Relaxed structures from a DFT study of these cases:
- P in place of one Si atom in the top plane of the Si-terminated tetragonal MoSi2(112) surface
- P in place of one Si atom 0.5 Å below the Si-terminated tetragonal MoSi2(112) surface
- P in place of one Si atom 2.5 Å below the Si-terminated tetragonal MoSi2(112) surface
- P in place of one Si atom 4.4 Å below the Si-terminated tetragonal MoSi2(112) surface

They can include metastable forms, forms that only their symmetry keeps from distorting, and reference structures, such as a clean host or a free molecule. Many lattices were held, and may come from another functional. Learned potentials proposed many of the starting structures, and made any amorphous part.

A slab (20 Mo, 1 P and 47 Si atoms), relaxed in rev-vdW-DF2 with the first 20 atoms held:
68
Lattice="9.0932 0 0 -4.5466 9.0856 0 0 0 24" pbc="T T F"
Si 2.273 3.452 5.5
Si 6.82 3.452 5.5
Si -2.273 7.995 5.5
Si 2.273 7.995 5.5
Si 0 2.289 6.172
Si 4.546 2.289 6.172
Si 0 6.832 6.172
Si 4.546 6.832 6.172
Mo 2.273 1.168 6.82
Mo 6.82 1.168 6.82
Mo -2.273 5.711 6.82
Mo 2.273 5.711 6.82
Si 0 0.047 7.468
Si 4.546 0.047 7.468
Si 0 4.59 7.468
Si 4.546 4.59 7.468
Si 2.273 3.426 8.141
Si 6.82 3.426 8.141
Si -2.273 7.969 8.141
Si 2.273 7.969 8.141
Mo -0.001 2.293 8.79
Mo 4.547 2.293 8.793
Mo 0 6.838 8.791
Mo 4.548 6.837 8.791
Si 2.274 1.163 9.403
Si 6.819 1.162 9.403
Si -2.273 5.707 9.405
Si 2.274 5.706 9.405
Si -0.001 0.005 10.096
Si 4.548 0.009 10.1
Si 0.002 4.549 10.093
Si 4.546 4.55 10.098
Mo 2.272 3.426 10.743
Mo 6.819 3.425 10.744
Mo -2.273 7.969 10.748
Mo 2.27 7.966 10.745
Si 0.007 2.3 11.415
Si 4.543 2.308 11.432
Si 0.001 6.849 11.432
Si 4.548 6.842 11.431
Si 2.274 1.148 12.083
Si 6.821 1.142 12.077
Si -2.274 5.685 12.085
Si 2.275 5.678 12.075
Mo -0.003 0.008 12.705
Mo 4.549 0.019 12.718
Mo 0.003 4.551 12.709
Mo 4.539 4.556 12.716
Si 6.82 3.405 13.3
Si 2.278 7.945 13.309
Si -2.273 7.953 13.311
Si 2.264 3.407 13.364
Si -0.005 2.267 14.134
Si 4.516 2.296 14.207
Si -0.01 6.843 14.194
Si 4.541 6.837 14.207
Mo 2.257 1.147 14.628
Mo 6.828 1.114 14.639
Mo 2.268 5.641 14.642
Mo -2.263 5.651 14.649
Si 4.505 0.037 15.321
Si 9.061 0.019 15.312
Si -0.02 4.563 15.281
Si 4.484 4.573 15.323
Si 6.565 3.323 15.764
Si -2.395 7.9 15.786
Si 2.12 7.86 15.793
P 1.876 3.356 15.958

A slab (20 Mo, 1 P and 47 Si atoms), relaxed in rev-vdW-DF2 with the first 20 atoms held:
68
Lattice="9.0932 0 0 -4.5466 9.0856 0 0 0 24" pbc="T T F"
Si 2.273 3.452 5.5
Si 6.82 3.452 5.5
Si -2.273 7.995 5.5
Si 2.273 7.995 5.5
Si 0 2.289 6.172
Si 4.546 2.289 6.172
Si 0 6.832 6.172
Si 4.546 6.832 6.172
Mo 2.273 1.168 6.82
Mo 6.82 1.168 6.82
Mo -2.273 5.711 6.82
Mo 2.273 5.711 6.82
Si 0 0.047 7.468
Si 4.546 0.047 7.468
Si 0 4.59 7.468
Si 4.546 4.59 7.468
Si 2.273 3.426 8.141
Si 6.82 3.426 8.141
Si -2.273 7.969 8.141
Si 2.273 7.969 8.141
Mo 0 2.293 8.792
Mo 4.548 2.293 8.79
Mo -0.001 6.836 8.79
Mo 4.547 6.838 8.79
Si 2.272 1.163 9.403
Si 6.821 1.162 9.403
Si -2.273 5.707 9.405
Si 2.273 5.706 9.405
Si 0 0.01 10.1
Si 4.549 0.005 10.095
Si 0.002 4.55 10.098
Si 4.545 4.55 10.092
Mo 2.273 3.426 10.742
Mo 6.821 3.425 10.744
Mo -2.273 7.969 10.748
Mo 2.276 7.966 10.744
Si 0.003 2.309 11.433
Si 4.539 2.3 11.414
Si 0 6.842 11.43
Si 4.548 6.849 11.433
Si 2.272 1.148 12.083
Si 6.82 1.143 12.077
Si -2.274 5.686 12.086
Si 2.273 5.679 12.074
Mo -0.006 0.02 12.716
Mo 4.547 0.008 12.706
Mo 4.543 4.549 12.708
Mo 0.008 4.558 12.716
Si 6.817 3.406 13.3
Si 2.275 7.945 13.308
Si -2.268 7.955 13.313
Si 2.278 3.408 13.363
Si 4.55 2.268 14.13
Si 0.029 2.297 14.209
Si -0.009 6.837 14.205
Si 4.541 6.848 14.195
Mo 2.285 1.149 14.629
Mo 6.807 1.114 14.64
Mo 2.28 5.643 14.642
Mo -2.284 5.654 14.649
Si -0.019 0.037 15.324
Si 4.523 0.017 15.31
Si 0.062 4.573 15.324
Si 4.564 4.565 15.279
Si 7.071 3.325 15.762
Si -2.385 7.905 15.789
Si 2.175 7.863 15.795
P 2.674 3.358 15.958

A slab (20 Mo, 1 P and 47 Si atoms), relaxed in rev-vdW-DF2 with the first 20 atoms held:
68
Lattice="9.0932 0 0 -4.5466 9.0856 0 0 0 24" pbc="T T F"
Si 2.273 3.452 5.5
Si 6.82 3.452 5.5
Si -2.273 7.995 5.5
Si 2.273 7.995 5.5
Si 0 2.289 6.172
Si 4.546 2.289 6.172
Si 0 6.832 6.172
Si 4.546 6.832 6.172
Mo 2.273 1.168 6.82
Mo 6.82 1.168 6.82
Mo -2.273 5.711 6.82
Mo 2.273 5.711 6.82
Si 0 0.047 7.468
Si 4.546 0.047 7.468
Si 0 4.59 7.468
Si 4.546 4.59 7.468
Si 2.273 3.426 8.141
Si 6.82 3.426 8.141
Si -2.273 7.969 8.141
Si 2.273 7.969 8.141
Mo 0.001 2.294 8.797
Mo 4.547 2.295 8.796
Mo 0 6.837 8.796
Mo 4.547 6.837 8.793
Si 2.273 1.163 9.403
Si 6.82 1.163 9.404
Si -2.274 5.708 9.403
Si 2.274 5.708 9.403
Si 0 0.008 10.096
Si 4.547 0.007 10.096
Si 0 4.55 10.084
Si 4.547 4.553 10.093
Mo -2.271 7.967 10.75
Mo 2.271 7.967 10.75
Mo 2.268 3.428 10.75
Mo 6.824 3.428 10.75
Si 0 2.305 11.436
Si 4.547 2.302 11.422
Si 0.001 6.844 11.427
Si 4.548 6.851 11.43
Si 2.272 1.141 12.08
Si 6.822 1.14 12.081
Si -2.278 5.681 12.079
Si 2.28 5.681 12.077
Mo -0.003 0.012 12.716
Mo 4.545 0.02 12.716
Mo 0.001 4.558 12.743
Mo 4.547 4.56 12.706
Si 2.258 3.391 13.314
Si 6.834 3.39 13.312
Si 2.277 7.95 13.318
Si -2.269 7.951 13.316
Si 4.543 2.307 14.17
Si 4.536 6.845 14.176
Si -0.01 6.861 14.176
Si -0.001 2.311 14.254
Mo 2.272 1.113 14.638
Mo 6.818 1.109 14.643
Mo -2.244 5.63 14.642
Mo 2.249 5.629 14.642
Si 4.505 0.017 15.32
Si 9.056 0.002 15.315
P 0.001 4.556 15.26
Si 4.542 4.619 15.293
Si 2.484 3.295 15.829
Si 6.586 3.295 15.822
Si -2.456 7.858 15.814
Si 2.073 7.856 15.819

A slab (20 Mo, 1 P and 47 Si atoms), relaxed in rev-vdW-DF2 with the first 20 atoms held:
68
Lattice="9.0932 0 0 -4.5466 9.0856 0 0 0 24" pbc="T T F"
Si 2.273 3.452 5.5
Si 6.82 3.452 5.5
Si -2.273 7.995 5.5
Si 2.273 7.995 5.5
Si 0 2.289 6.172
Si 4.546 2.289 6.172
Si 0 6.832 6.172
Si 4.546 6.832 6.172
Mo 2.273 1.168 6.82
Mo 6.82 1.168 6.82
Mo -2.273 5.711 6.82
Mo 2.273 5.711 6.82
Si 0 0.047 7.468
Si 4.546 0.047 7.468
Si 0 4.59 7.468
Si 4.546 4.59 7.468
Si 2.273 3.426 8.141
Si 6.82 3.426 8.141
Si -2.273 7.969 8.141
Si 2.273 7.969 8.141
Mo 0.001 2.294 8.797
Mo 4.547 2.294 8.796
Mo 0.001 6.837 8.796
Mo 4.547 6.837 8.794
Si 2.273 1.162 9.404
Si 6.82 1.162 9.403
Si -2.274 5.708 9.403
Si 2.274 5.707 9.403
Si 0 0.007 10.096
Si 4.547 0.006 10.096
Si 0 4.549 10.085
Si 4.547 4.552 10.093
Mo 6.825 3.428 10.749
Mo -2.27 7.967 10.75
Mo 2.269 3.428 10.75
Mo 2.272 7.966 10.75
Si -0.001 2.305 11.436
Si 4.546 2.301 11.422
Si -0.002 6.844 11.428
Si 4.544 6.851 11.431
Si 2.272 1.14 12.081
Si 6.822 1.141 12.079
Si -2.28 5.682 12.078
Si 2.28 5.682 12.079
Mo 0.002 0.013 12.717
Mo 4.548 0.021 12.717
Mo -0.001 4.558 12.744
Mo 4.546 4.56 12.707
Si 2.259 3.392 13.314
Si 6.836 3.392 13.312
Si -2.278 7.951 13.317
Si 2.269 7.952 13.318
Si 4.55 2.308 14.169
Si 4.563 6.846 14.179
Si 0.014 6.862 14.175
Si 0.002 2.313 14.25
Mo 2.276 1.109 14.643
Mo 6.822 1.113 14.641
Mo -2.25 5.629 14.642
Mo 2.243 5.631 14.645
Si 0.045 0.008 15.315
Si 4.596 0.021 15.322
P 0.003 4.56 15.262
Si 4.55 4.621 15.293
Si 2.512 3.292 15.822
Si 6.604 3.297 15.824
Si -2.04 7.852 15.815
Si 2.486 7.854 15.818

A slab (20 Mo, 1 P and 47 Si atoms), relaxed in rev-vdW-DF2 with the first 20 atoms held:
68
Lattice="9.0932 0 0 -4.5466 9.0856 0 0 0 24" pbc="T T F"
Si 2.273 3.452 5.5
Si 6.82 3.452 5.5
Si -2.273 7.995 5.5
Si 2.273 7.995 5.5
Si 0 2.289 6.172
Si 4.546 2.289 6.172
Si 0 6.832 6.172
Si 4.546 6.832 6.172
Mo 2.273 1.168 6.82
Mo 6.82 1.168 6.82
Mo -2.273 5.711 6.82
Mo 2.273 5.711 6.82
Si 0 0.047 7.468
Si 4.546 0.047 7.468
Si 0 4.59 7.468
Si 4.546 4.59 7.468
Si 2.273 3.426 8.141
Si 6.82 3.426 8.141
Si -2.273 7.969 8.141
Si 2.273 7.969 8.141
Mo 0.002 2.295 8.789
Mo 4.545 2.293 8.788
Mo -0.003 6.835 8.791
Mo 4.552 6.835 8.788
Si 2.273 1.163 9.401
Si 6.82 1.161 9.4
Si -2.273 5.699 9.403
Si 2.274 5.7 9.403
Si -0.001 0.011 10.098
Si 4.55 0.008 10.094
Si 0 4.542 10.106
Si 4.544 4.545 10.102
Mo 6.822 3.419 10.741
Mo -2.273 7.965 10.743
Mo 2.276 7.963 10.729
Mo 2.267 3.423 10.756
Si 0.002 2.315 11.447
Si 4.543 2.309 11.429
Si 0.012 6.835 11.433
Si 4.545 6.837 11.43
Si 2.27 1.149 12.064
Si 6.818 1.15 12.066
Si -2.283 5.666 12.052
Si 2.276 5.668 12.072
Mo -0.008 0.017 12.7
Mo 4.551 0.012 12.692
Mo 4.56 4.556 12.71
Mo -0.019 4.562 12.756
Si 2.277 7.928 13.289
Si -2.247 7.951 13.283
Si 2.272 3.414 13.446
Si 6.828 3.402 13.371
Si 4.504 2.264 14.125
Si -0.005 2.253 14.17
Si -0.009 6.805 14.192
Si 4.564 6.812 14.163
Mo 2.266 1.077 14.584
Mo 6.796 1.094 14.594
Mo 2.314 5.695 14.593
Mo -2.271 5.67 14.652
Si 4.502 0.032 15.276
Si 9.016 0.047 15.299
Si 0.337 4.435 15.377
Si 4.455 4.559 15.354
Si -2.506 7.904 15.719
Si 2.124 7.876 15.749
Si 6.44 3.254 15.866
P -1.306 4.729 16.853

A slab (20 Mo, 1 P and 47 Si atoms), relaxed in rev-vdW-DF2 with the first 20 atoms held:
68
Lattice="9.0932 0 0 -4.5466 9.0856 0 0 0 24" pbc="T T F"
Si 2.273 3.452 5.5
Si 6.82 3.452 5.5
Si -2.273 7.995 5.5
Si 2.273 7.995 5.5
Si 0 2.289 6.172
Si 4.546 2.289 6.172
Si 0 6.832 6.172
Si 4.546 6.832 6.172
Mo 2.273 1.168 6.82
Mo 6.82 1.168 6.82
Mo -2.273 5.711 6.82
Mo 2.273 5.711 6.82
Si 0 0.047 7.468
Si 4.546 0.047 7.468
Si 0 4.59 7.468
Si 4.546 4.59 7.468
Si 2.273 3.426 8.141
Si 6.82 3.426 8.141
Si -2.273 7.969 8.141
Si 2.273 7.969 8.141
Mo 0 2.293 8.796
Mo 4.547 2.293 8.796
Mo -0.002 6.838 8.796
Mo 4.549 6.838 8.796
Si 2.273 1.165 9.399
Si 6.82 1.162 9.402
Si -2.273 5.708 9.402
Si 2.273 5.708 9.401
Si 0.001 0.008 10.096
Si 4.546 0.008 10.096
Si 0 4.55 10.095
Si 4.546 4.55 10.095
Mo 2.272 3.432 10.745
Mo 6.819 3.421 10.749
Mo -2.274 7.97 10.767
Mo 2.273 7.972 10.753
Si -0.004 2.304 11.434
Si 4.552 2.304 11.435
Si 0.009 6.838 11.425
Si 4.537 6.837 11.425
Si 6.819 1.139 12.081
Si 2.273 1.176 12.054
Si -2.273 5.675 12.06
Si 2.273 5.684 12.084
Mo -0.004 4.56 12.712
Mo 4.548 4.56 12.713
Mo -4.516 9.081 12.717
Mo -0.032 9.081 12.717
Si 2.274 3.41 13.315
Si 6.821 3.406 13.316
Si 2.271 7.945 13.315
P -2.276 7.984 13.312
Si -0.006 2.293 14.216
Si 4.536 2.294 14.217
Si 0.006 6.834 14.229
Si 4.53 6.834 14.227
Mo 2.272 1.09 14.615
Mo 6.819 1.105 14.631
Mo 2.271 5.646 14.643
Mo -2.275 5.675 14.614
Si 4.536 -0.001 15.32
Si -0.039 4.546 15.313
Si 4.524 4.549 15.316
Si 4.532 9.084 15.319
Si 2.14 3.321 15.81
Si 6.691 3.341 15.812
Si 2.22 7.869 15.816
Si -2.332 7.872 15.856

A slab (20 Mo, 1 P and 47 Si atoms), relaxed in rev-vdW-DF2 with the first 20 atoms held:
68
Lattice="9.0932 0 0 -4.5466 9.0856 0 0 0 24" pbc="T T F"
Si 2.273 3.452 5.5
Si 6.82 3.452 5.5
Si -2.273 7.995 5.5
Si 2.273 7.995 5.5
Si 0 2.289 6.172
Si 4.546 2.289 6.172
Si 0 6.832 6.172
Si 4.546 6.832 6.172
Mo 2.273 1.168 6.82
Mo 6.82 1.168 6.82
Mo -2.273 5.711 6.82
Mo 2.273 5.711 6.82
Si 0 0.047 7.468
Si 4.546 0.047 7.468
Si 0 4.59 7.468
Si 4.546 4.59 7.468
Si 2.273 3.426 8.141
Si 6.82 3.426 8.141
Si -2.273 7.969 8.141
Si 2.273 7.969 8.141
Mo 0 2.29 8.836
Mo 4.547 2.298 8.802
Mo 0 6.843 8.793
Mo 4.547 6.833 8.795
Si 2.283 1.156 9.399
Si 6.81 1.156 9.399
Si -2.277 5.708 9.403
Si 2.277 5.708 9.403
Si 4.547 0.007 10.099
Si 0.001 4.591 10.075
Si 4.547 4.552 10.097
Si 4.546 9.073 10.08
Mo -2.275 7.969 10.749
Mo 2.273 7.969 10.749
Mo 2.249 3.412 10.753
Mo 6.842 3.412 10.753
P 0 2.33 11.41
Si 4.547 2.307 11.434
Si 0.001 6.846 11.443
Si 4.548 6.854 11.443
Si 2.296 1.137 12.085
Si 6.797 1.137 12.085
Si -2.27 5.681 12.08
Si 2.271 5.681 12.08
Mo -0.001 0.04 12.691
Mo 4.545 0.01 12.709
Mo -0.001 4.513 12.683
Mo 4.546 4.556 12.701
Si 2.282 3.402 13.329
Si 6.813 3.402 13.328
Si -2.279 7.948 13.317
Si 2.283 7.947 13.316
Si 4.537 2.294 14.216
Si 4.538 6.838 14.204
Si -0.01 6.853 14.232
Si -0.009 2.303 14.272
Mo 2.269 1.111 14.636
Mo 6.822 1.109 14.637
Mo -2.272 5.652 14.631
Mo 2.271 5.654 14.631
Si 4.512 0.013 15.315
Si -0.028 4.559 15.296
Si 4.515 4.556 15.308
Si 4.513 9.085 15.294
Si 2.149 3.335 15.829
Si 6.668 3.332 15.826
Si -2.427 7.873 15.82
Si 2.124 7.875 15.819
